Relaxed crystal structures

Ac2NiCoO6 (R-3), relaxed in HSE06:
{"group": "R-3", "cell": {"a": 5.524, "c": 13.439}, "sites": [["Ni", "3a", 0, 0, 0], ["Co", "3b", 0, 0, 0.5], ["Ac", "6c", 0, 0, 0.2501], ["O", "18f", 0.0134, 0.4808, 0.2474]]}

Ac2NiCoO6 (P-3m1), relaxed in r2SCAN+U:
{"group": "P-3m1", "cell": {"a": 5.528, "c": 13.684}, "sites": [["Ac", "2c", 0, 0, 0.2491], ["Ac", "2d", "1/3", "2/3", 0.0866], ["Ac", "2d", "1/3", "2/3", 0.4149], ["Ni", "1a", 0, 0, 0], ["Co", "1b", 0, 0, 0.5], ["Co", "2d", "1/3", "2/3", 0.8385], ["Ni", "2d", "1/3", "2/3", 0.6599], ["O", "6i", 0.5052, 0.0104, 0.2443], ["O", "6i", 0.829, 0.658, 0.0841], ["O", "6i", 0.8377, 0.6754, 0.4199]]}
